Relaxed structures from a DFT study of Cr on Ir's site at the top of the slip by 1/6[11-2] on (111) in Ir (Fm-3m)

They can include metastable forms and reference structures, such as a clean host or a free molecule. Learned potentials proposed many of the starting structures, and made any amorphous part.

A guest at one site (CrIr119, net moment 1.4 μB), relaxed in r2SCAN with the slip held:
120
Lattice="8.1569 -4.7094 0 0 9.4187 0 -0.571 1.2401 22.2693" pbc="T T T"
Ir 5.439 -1.567 1.079
Ir 1.371 0.791 1.094
Ir 4.067 0.792 1.094
Ir 6.796 0.783 1.079
Ir 0.003 3.137 1.082
Ir 2.719 3.127 1.094
Ir 5.434 3.137 1.082
Ir 1.362 5.494 1.079
Ir 4.076 5.494 1.079
Ir 6.799 5.492 1.079
Ir -0.001 7.852 1.079
Ir 2.719 7.853 1.082
Ir 4.065 -0.762 3.296
Ir 6.797 -0.785 3.295
Ir 0.026 1.57 3.294
Cr 2.719 1.569 3.294
Ir 5.412 1.57 3.296
Ir 1.372 3.902 3.295
Ir 4.065 3.902 3.295
Ir 6.797 3.925 3.296
Ir 0 6.279 3.296
Ir 2.719 6.279 3.295
Ir 5.438 6.279 3.295
Ir 1.373 8.657 3.295
Ir 6.799 -2.353 5.514
Ir 2.72 0.012 5.499
Ir 5.434 0.002 5.511
Ir 1.371 2.349 5.499
Ir 4.067 2.348 5.499
Ir 6.796 2.356 5.513
Ir -0.001 4.707 5.513
Ir 2.719 4.705 5.51
Ir 5.438 4.707 5.514
Ir 1.362 7.065 5.514
Ir 4.076 7.064 5.513
Ir 0.004 9.421 5.51
Ir 5.435 -1.569 7.729
Ir 1.362 0.786 7.728
Ir 4.076 0.785 7.728
Ir 6.795 0.787 7.729
Ir -0.005 3.141 7.74
Ir 2.718 3.137 7.728
Ir 5.444 3.143 7.739
Ir 1.359 5.491 7.729
Ir 4.079 5.491 7.729
Ir 6.8 5.497 7.73
Ir 0.003 7.85 7.73
Ir 2.718 7.844 7.74
Ir 4.08 -0.785 9.939
Ir 6.799 -0.785 9.934
Ir 0 1.568 9.939
Ir 2.719 1.571 9.933
Ir 5.437 1.569 9.938
Ir 1.36 3.925 9.938
Ir 4.077 3.924 9.938
Ir 6.795 3.923 9.933
Ir 0.001 6.279 9.937
Ir 2.72 6.28 9.933
Ir 5.438 6.28 9.937
Ir 1.359 8.635 9.939
Ir 4.867 -1.9 12.262
Ir 7.586 -1.9 12.261
Ir 0.788 0.455 12.262
Ir 3.507 0.456 12.261
Ir 6.227 0.455 12.26
Ir 2.148 2.809 12.26
Ir 4.868 2.81 12.26
Ir 7.586 2.81 12.26
Ir 0.788 5.165 12.261
Ir 3.507 5.165 12.259
Ir 6.227 5.165 12.261
Ir 2.148 7.52 12.262
Ir 7.586 -3.469 14.467
Ir 3.507 -1.115 14.467
Ir 6.226 -1.115 14.467
Ir 2.148 1.241 14.466
Ir 4.866 1.241 14.467
Ir 7.586 1.24 14.467
Ir 0.789 3.595 14.466
Ir 3.507 3.594 14.466
Ir 6.227 3.595 14.467
Ir 2.148 5.949 14.466
Ir 4.867 5.95 14.467
Ir 0.789 8.304 14.467
Ir 6.226 -2.685 16.684
Ir 2.148 -0.331 16.685
Ir 4.867 -0.329 16.684
Ir 7.585 -0.329 16.685
Ir 0.789 2.025 16.684
Ir 3.507 2.025 16.684
Ir 6.226 2.025 16.684
Ir 2.148 4.379 16.684
Ir 4.868 4.38 16.686
Ir 7.586 4.38 16.684
Ir 0.789 6.735 16.684
Ir 3.507 6.734 16.683
Ir 4.867 -1.9 18.907
Ir 7.586 -1.899 18.905
Ir 0.789 0.455 18.905
Ir 3.507 0.455 18.905
Ir 6.226 0.456 18.909
Ir 2.148 2.81 18.91
Ir 4.867 2.81 18.905
Ir 7.586 2.81 18.907
Ir 0.788 5.164 18.905
Ir 3.508 5.164 18.905
Ir 6.227 5.165 18.909
Ir 2.148 7.519 18.909
Ir 7.581 -3.472 21.118
Ir 3.508 -1.111 21.129
Ir 6.229 -1.117 21.129
Ir 2.148 1.242 21.13
Ir 4.872 1.238 21.118
Ir 7.589 1.239 21.129
Ir 0.79 3.594 21.13
Ir 3.506 3.594 21.13
Ir 6.224 3.592 21.128
Ir 4.864 5.948 21.129
Ir 2.148 5.955 21.118
Ir 0.788 8.308 21.129

A guest at one site (CrIr119, net moment 1.6 μB), relaxed in r2SCAN with the slip held:
120
Lattice="8.1569 -4.7094 0 0 9.4187 0 -0.571 1.2401 22.2693" pbc="T T T"
Ir 5.438 -1.57 1.075
Ir 1.36 0.785 1.075
Ir 4.078 0.785 1.077
Ir 6.797 0.785 1.076
Ir -0.002 3.14 1.078
Ir 2.719 3.139 1.076
Ir 5.439 3.14 1.077
Ir 1.36 5.495 1.075
Ir 4.079 5.494 1.075
Ir 6.798 5.494 1.076
Ir 0 7.849 1.076
Ir 2.719 7.847 1.079
Ir 4.078 -0.784 3.295
Ir 6.796 -0.784 3.3
Ir 0.001 1.571 3.295
Ir 2.719 1.57 3.302
Ir 5.437 1.571 3.295
Ir 1.36 3.924 3.295
Ir 4.078 3.923 3.295
Ir 6.798 3.925 3.301
Ir 0 6.278 3.296
Ir 2.719 6.278 3.3
Ir 5.438 6.279 3.296
Ir 1.36 8.634 3.295
Ir 6.799 -2.358 5.521
Ir 2.72 0.001 5.522
Ir 5.443 -0.002 5.51
Ir 1.361 2.355 5.522
Ir 4.078 2.354 5.524
Ir 6.795 2.352 5.523
Ir 0.002 4.71 5.521
Ir 2.72 4.715 5.51
Ir 5.435 4.709 5.523
Ir 1.358 7.067 5.521
Ir 4.08 7.067 5.52
Ir -0.007 9.415 5.507
Ir 5.439 -1.567 7.738
Ir 1.368 0.79 7.737
Ir 6.795 0.783 7.739
Ir 0.006 3.139 7.739
Ir 5.432 3.136 7.744
Ir 1.363 5.495 7.738
Ir 4.076 5.493 7.739
Ir 6.802 5.493 7.739
Ir 0.001 7.853 7.74
Ir 2.722 7.855 7.74
Ir 4.063 0.792 7.758
Ir 2.716 3.123 7.759
Ir 4.062 -0.775 9.936
Ir 6.796 -0.786 9.938
Ir 0.023 1.573 9.929
Ir 5.415 1.569 9.937
Ir 1.36 3.905 9.936
Ir 4.067 3.906 9.938
Ir 6.798 3.924 9.943
Ir 0 6.28 9.941
Ir 2.718 6.279 9.938
Ir 5.439 6.279 9.941
Ir 1.373 8.653 9.929
Cr 2.732 1.577 9.966
Ir 0.797 0.46 12.242
Ir 3.514 0.454 12.249
Ir 2.151 2.816 12.248
Ir 4.863 -1.897 12.258
Ir 7.586 -1.9 12.257
Ir 6.224 0.458 12.257
Ir 4.857 2.804 12.254
Ir 7.584 2.811 12.261
Ir 0.789 5.159 12.258
Ir 3.509 5.162 12.256
Ir 6.226 5.163 12.261
Ir 2.147 7.519 12.257
Ir 7.589 -3.469 14.459
Ir 3.506 -1.119 14.472
Ir 6.225 -1.114 14.462
Ir 2.149 1.241 14.452
Ir 4.867 1.241 14.464
Ir 7.586 1.24 14.463
Ir 0.784 3.596 14.473
Ir 3.507 3.593 14.464
Ir 6.228 3.596 14.463
Ir 2.147 5.948 14.462
Ir 4.868 5.949 14.463
Ir 0.791 8.307 14.46
Ir 6.227 -2.685 16.68
Ir 2.147 -0.328 16.681
Ir 4.867 -0.329 16.682
Ir 7.586 -0.331 16.679
Ir 0.789 2.023 16.681
Ir 3.507 2.025 16.679
Ir 6.226 2.026 16.682
Ir 2.149 4.379 16.682
Ir 4.868 4.38 16.681
Ir 7.586 4.38 16.681
Ir 0.789 6.735 16.68
Ir 3.506 6.735 16.679
Ir 4.867 -1.9 18.903
Ir 7.586 -1.9 18.904
Ir 0.788 0.455 18.904
Ir 3.508 0.455 18.904
Ir 6.227 0.455 18.904
Ir 2.149 2.81 18.903
Ir 4.867 2.81 18.902
Ir 7.586 2.81 18.903
Ir 0.788 5.165 18.903
Ir 3.507 5.165 18.902
Ir 6.226 5.165 18.905
Ir 2.148 7.52 18.905
Ir 7.586 -3.469 21.125
Ir 3.508 -1.114 21.125
Ir 6.227 -1.115 21.124
Ir 2.148 1.241 21.123
Ir 4.866 1.241 21.126
Ir 7.586 1.24 21.125
Ir 0.789 3.595 21.124
Ir 3.507 3.593 21.124
Ir 6.226 3.595 21.125
Ir 2.148 5.949 21.123
Ir 4.867 5.95 21.125
Ir 0.789 8.304 21.125

A guest at one site (CrIr119, net moment 1.3 μB), relaxed in r2SCAN with the slip held:
120
Lattice="8.1569 -4.7094 0 0 9.4187 0 -0.571 1.2401 22.2693" pbc="T T T"
Ir 5.436 -1.569 1.08
Ir 1.36 0.785 1.081
Ir 4.078 0.786 1.076
Ir 6.798 0.785 1.077
Ir 0 3.139 1.076
Ir 2.719 3.139 1.076
Ir 5.439 3.14 1.081
Ir 1.359 5.493 1.08
Ir 4.078 5.494 1.077
Ir 6.798 5.495 1.075
Ir 0 7.849 1.075
Ir 2.718 7.849 1.076
Ir 4.082 -0.787 3.29
Ir 6.801 -0.786 3.3
Ir 0.002 1.569 3.301
Ir 2.717 1.568 3.302
Ir 5.435 1.567 3.299
Ir 1.36 3.929 3.289
Ir 4.075 3.923 3.3
Ir 6.794 3.922 3.289
Ir 0 6.282 3.3
Ir 2.72 6.283 3.299
Ir 5.44 6.277 3.299
Ir 1.36 8.636 3.301
Ir 6.801 -2.357 5.524
Ir 2.707 0.007 5.537
Ir 5.437 -0.002 5.52
Ir 1.36 2.342 5.538
Ir 4.075 2.353 5.525
Ir 6.796 2.356 5.521
Ir 0.003 4.709 5.521
Ir 2.717 4.709 5.52
Ir 5.438 4.708 5.521
Ir 1.36 7.068 5.524
Ir 4.08 7.067 5.521
Ir 0.01 9.424 5.533
Ir 5.437 -1.57 7.735
Ir 4.05 0.784 7.735
Ir 6.797 0.785 7.735
Ir 0.013 3.119 7.735
Ir 2.704 3.116 7.735
Ir 5.439 3.14 7.734
Ir 1.359 5.493 7.735
Ir 4.078 5.494 7.735
Ir 6.826 5.494 7.734
Ir 0.014 7.873 7.734
Ir 2.707 7.871 7.735
Cr 1.36 0.786 7.757
Ir 4.072 -0.784 9.934
Ir 6.794 -0.786 9.934
Ir 0.011 1.557 9.917
Ir 2.716 1.568 9.919
Ir 5.438 1.572 9.935
Ir 1.357 3.919 9.933
Ir 4.081 3.924 9.936
Ir 6.802 3.927 9.932
Ir 0.002 6.279 9.934
Ir 2.717 6.277 9.934
Ir 5.439 6.281 9.934
Ir 1.354 8.649 9.916
Ir 0.79 0.456 12.25
Ir 4.866 -1.899 12.258
Ir 7.586 -1.896 12.263
Ir 3.507 0.454 12.258
Ir 6.225 0.457 12.259
Ir 2.147 2.81 12.258
Ir 4.865 2.808 12.261
Ir 7.586 2.81 12.257
Ir 0.789 5.164 12.258
Ir 3.508 5.163 12.259
Ir 6.226 5.165 12.257
Ir 2.151 7.517 12.263
Ir 7.586 -3.47 14.462
Ir 3.508 -1.115 14.467
Ir 6.227 -1.115 14.463
Ir 2.147 1.239 14.462
Ir 4.867 1.24 14.464
Ir 7.585 1.241 14.464
Ir 0.788 3.595 14.466
Ir 3.508 3.594 14.465
Ir 6.227 3.596 14.465
Ir 4.867 5.949 14.464
Ir 2.148 5.95 14.462
Ir 0.788 8.305 14.462
Ir 6.226 -2.685 16.681
Ir 2.148 -0.33 16.682
Ir 4.867 -0.33 16.682
Ir 7.586 -0.33 16.681
Ir 0.789 2.024 16.681
Ir 3.508 2.025 16.681
Ir 6.227 2.025 16.682
Ir 2.148 4.38 16.68
Ir 4.867 4.38 16.683
Ir 7.586 4.38 16.682
Ir 0.788 6.735 16.682
Ir 3.507 6.734 16.681
Ir 4.867 -1.9 18.905
Ir 7.586 -1.899 18.904
Ir 0.788 0.456 18.904
Ir 3.507 0.456 18.905
Ir 6.227 0.456 18.905
Ir 2.147 2.809 18.904
Ir 4.866 2.81 18.905
Ir 7.586 2.81 18.905
Ir 0.789 5.164 18.904
Ir 3.507 5.164 18.905
Ir 6.226 5.165 18.905
Ir 2.148 7.519 18.905
Ir 7.586 -3.469 21.125
Ir 3.508 -1.114 21.125
Ir 6.225 -1.114 21.126
Ir 2.147 1.24 21.126
Ir 4.867 1.24 21.126
Ir 7.586 1.24 21.125
Ir 0.789 3.595 21.125
Ir 3.508 3.595 21.127
Ir 6.226 3.595 21.125
Ir 2.148 5.949 21.125
Ir 4.867 5.949 21.125
Ir 0.789 8.303 21.127

A guest at one site (CrIr119, net moment 1.2 μB), relaxed in r2SCAN with the slip held:
120
Lattice="8.1569 -4.7094 0 0 9.4187 0 -0.571 1.2401 22.2693" pbc="T T T"
Ir 5.44 -1.572 1.079
Ir 1.36 0.787 1.081
Ir 4.083 0.782 1.069
Ir 6.8 0.784 1.08
Ir 0.002 3.139 1.08
Ir 2.717 3.139 1.081
Ir 5.436 3.137 1.079
Ir 1.359 5.499 1.069
Ir 4.075 5.493 1.08
Ir 6.793 5.492 1.07
Ir -0.001 7.852 1.079
Ir 2.72 7.852 1.08
Ir 4.079 -0.782 3.299
Ir 6.801 -0.787 3.302
Ir 0.012 1.576 3.314
Ir 2.707 1.576 3.313
Ir 5.437 1.568 3.299
Ir 1.359 3.912 3.313
Ir 4.075 3.922 3.302
Ir 6.796 3.927 3.299
Ir 0.002 6.279 3.299
Ir 2.716 6.279 3.299
Ir 5.439 6.277 3.299
Ir 1.36 8.638 3.302
Ir 6.824 -2.355 5.517
Ir 2.706 0.024 5.517
Ir 5.439 0 5.517
Cr 1.358 2.354 5.514
Ir 4.052 2.355 5.517
Ir 6.798 2.355 5.518
Ir 0.014 4.686 5.516
Ir 2.706 4.687 5.516
Ir 5.437 4.709 5.517
Ir 1.36 7.065 5.517
Ir 4.078 7.064 5.517
Ir 0.013 9.442 5.517
Ir 5.44 -1.567 7.73
Ir 1.359 0.799 7.715
Ir 4.076 0.787 7.727
Ir 6.797 0.782 7.73
Ir 0.013 3.131 7.716
Ir 2.705 3.132 7.714
Ir 5.436 3.142 7.73
Ir 1.359 5.491 7.726
Ir 4.08 5.491 7.73
Ir 6.801 5.497 7.727
Ir 0.003 7.849 7.73
Ir 2.716 7.85 7.73
Ir 4.075 -0.784 9.934
Ir 6.797 -0.78 9.947
Ir -0.003 1.569 9.936
Ir 2.718 1.572 9.933
Ir 5.437 1.573 9.935
Ir 1.36 3.923 9.933
Ir 4.078 3.924 9.946
Ir 6.799 3.925 9.933
Ir -0.001 6.276 9.934
Ir 2.721 6.276 9.934
Ir 5.439 6.28 9.934
Ir 1.364 8.632 9.946
Ir 4.868 -1.9 12.259
Ir 7.587 -1.899 12.261
Ir 0.789 0.456 12.261
Ir 3.508 0.455 12.26
Ir 6.225 0.453 12.258
Ir 2.147 2.809 12.256
Ir 4.868 2.81 12.262
Ir 7.586 2.811 12.259
Ir 0.789 5.165 12.26
Ir 3.507 5.165 12.262
Ir 6.227 5.165 12.258
Ir 2.145 7.52 12.258
Ir 7.585 -3.469 14.466
Ir 3.507 -1.115 14.464
Ir 6.226 -1.115 14.466
Ir 2.148 1.24 14.466
Ir 4.867 1.24 14.466
Ir 7.585 1.24 14.464
Ir 0.79 3.595 14.465
Ir 3.508 3.595 14.465
Ir 6.227 3.595 14.465
Ir 2.148 5.949 14.465
Ir 4.867 5.95 14.466
Ir 0.788 8.305 14.467
Ir 6.227 -2.684 16.684
Ir 2.148 -0.329 16.684
Ir 4.867 -0.33 16.683
Ir 7.587 -0.33 16.682
Ir 0.788 2.025 16.682
Ir 3.507 2.026 16.684
Ir 6.227 2.025 16.683
Ir 2.147 4.379 16.683
Ir 4.867 4.38 16.684
Ir 7.586 4.38 16.684
Ir 0.788 6.734 16.683
Ir 3.507 6.735 16.683
Ir 4.867 -1.9 18.906
Ir 7.586 -1.899 18.906
Ir 0.789 0.454 18.907
Ir 3.508 0.455 18.906
Ir 6.225 0.456 18.907
Ir 2.148 2.81 18.906
Ir 4.867 2.81 18.906
Ir 7.586 2.81 18.906
Ir 0.789 5.164 18.906
Ir 3.509 5.165 18.908
Ir 6.226 5.165 18.905
Ir 2.148 7.519 18.905
Ir 7.586 -3.469 21.125
Ir 3.507 -1.115 21.126
Ir 6.227 -1.114 21.125
Ir 2.148 1.24 21.125
Ir 4.867 1.24 21.128
Ir 7.586 1.24 21.124
Ir 0.789 3.595 21.13
Ir 3.507 3.595 21.125
Ir 6.226 3.595 21.127
Ir 2.148 5.949 21.125
Ir 4.868 5.95 21.129
Ir 0.789 8.304 21.129

A guest at one site (CrIr119, net moment 1.4 μB), relaxed in r2SCAN with the slip held:
120
Lattice="8.1569 -4.7094 0 0 9.4187 0 -0.571 1.2401 22.2693" pbc="T T T"
Ir 5.438 -1.57 1.076
Cr 1.36 0.785 1.076
Ir 4.052 0.785 1.075
Ir 6.798 0.785 1.075
Ir 0.013 3.118 1.075
Ir 2.706 3.116 1.075
Ir 5.438 3.14 1.076
Ir 1.359 5.494 1.075
Ir 4.078 5.494 1.075
Ir 6.824 5.494 1.075
Ir 0.013 7.872 1.075
Ir 2.706 7.871 1.076
Ir 4.075 -0.783 3.289
Ir 6.796 -0.787 3.291
Ir 0.012 1.563 3.277
Ir 2.708 1.564 3.278
Ir 5.436 1.572 3.292
Ir 1.359 3.92 3.289
Ir 4.079 3.922 3.292
Ir 6.801 3.927 3.289
Ir 0.003 6.28 3.291
Ir 2.716 6.279 3.291
Ir 5.44 6.281 3.291
Ir 1.359 8.647 3.276
Ir 6.793 -2.352 5.523
Ir 2.718 0.001 5.512
Ir 5.436 0.002 5.513
Ir 1.359 2.353 5.512
Ir 4.083 2.357 5.524
Ir 6.801 2.356 5.513
Ir -0.001 4.706 5.513
Ir 2.719 4.706 5.513
Ir 5.44 4.712 5.513
Ir 1.36 7.059 5.523
Ir 4.075 7.065 5.513
Ir 0.002 9.42 5.511
Ir 5.438 -1.57 7.73
Ir 1.359 0.785 7.728
Ir 4.079 0.785 7.734
Ir 6.797 0.785 7.732
Ir 0 3.139 7.733
Ir 2.719 3.14 7.734
Ir 5.437 3.139 7.729
Ir 1.36 5.495 7.73
Ir 4.078 5.494 7.732
Ir 6.798 5.494 7.732
Ir -0.001 7.849 7.733
Ir 2.719 7.85 7.733
Ir 4.078 -0.787 9.938
Ir 6.797 -0.785 9.937
Ir 0.001 1.57 9.936
Ir 2.718 1.569 9.937
Ir 5.438 1.571 9.938
Ir 1.358 3.925 9.936
Ir 4.079 3.924 9.939
Ir 6.797 3.925 9.936
Ir 0.001 6.279 9.938
Ir 2.719 6.279 9.938
Ir 5.439 6.28 9.937
Ir 1.359 8.635 9.937
Ir 4.867 -1.9 12.262
Ir 7.587 -1.9 12.261
Ir 0.788 0.456 12.26
Ir 3.507 0.456 12.263
Ir 6.226 0.455 12.262
Ir 2.149 2.809 12.262
Ir 4.866 2.81 12.263
Ir 7.586 2.81 12.262
Ir 0.788 5.164 12.262
Ir 3.506 5.164 12.262
Ir 6.226 5.165 12.261
Ir 2.149 7.52 12.262
Ir 7.586 -3.469 14.467
Ir 3.508 -1.114 14.467
Ir 6.225 -1.114 14.468
Ir 2.148 1.241 14.468
Ir 4.867 1.24 14.468
Ir 7.586 1.24 14.467
Ir 0.789 3.594 14.467
Ir 3.51 3.596 14.47
Ir 6.226 3.595 14.467
Ir 2.148 5.949 14.467
Ir 4.867 5.95 14.467
Ir 0.788 8.303 14.468
Ir 6.227 -2.684 16.683
Ir 2.147 -0.33 16.683
Ir 4.866 -0.329 16.687
Ir 7.586 -0.33 16.683
Ir 0.788 2.025 16.689
Ir 3.507 2.025 16.684
Ir 6.226 2.025 16.685
Ir 2.148 4.379 16.684
Ir 4.868 4.38 16.688
Ir 7.586 4.38 16.683
Ir 0.789 6.734 16.687
Ir 3.507 6.734 16.685
Ir 4.869 -1.902 18.909
Ir 7.587 -1.9 18.91
Ir 0.788 0.457 18.91
Ir 3.512 0.453 18.898
Ir 6.23 0.454 18.909
Ir 2.147 2.809 18.911
Ir 4.864 2.808 18.909
Ir 7.585 2.813 18.909
Ir 0.788 5.17 18.899
Ir 3.504 5.164 18.909
Ir 6.222 5.162 18.898
Ir 2.149 7.523 18.909
Ir 7.598 -3.463 21.143
Ir 3.508 -1.112 21.128
Ir 6.23 -1.117 21.131
Ir 2.136 1.247 21.143
Ir 4.865 1.238 21.128
Ir 7.588 1.24 21.128
Ir 0.789 3.582 21.143
Ir 3.504 3.592 21.131
Ir 6.226 3.597 21.128
Ir 2.145 5.949 21.128
Ir 4.868 5.948 21.128
Ir 0.789 8.309 21.132
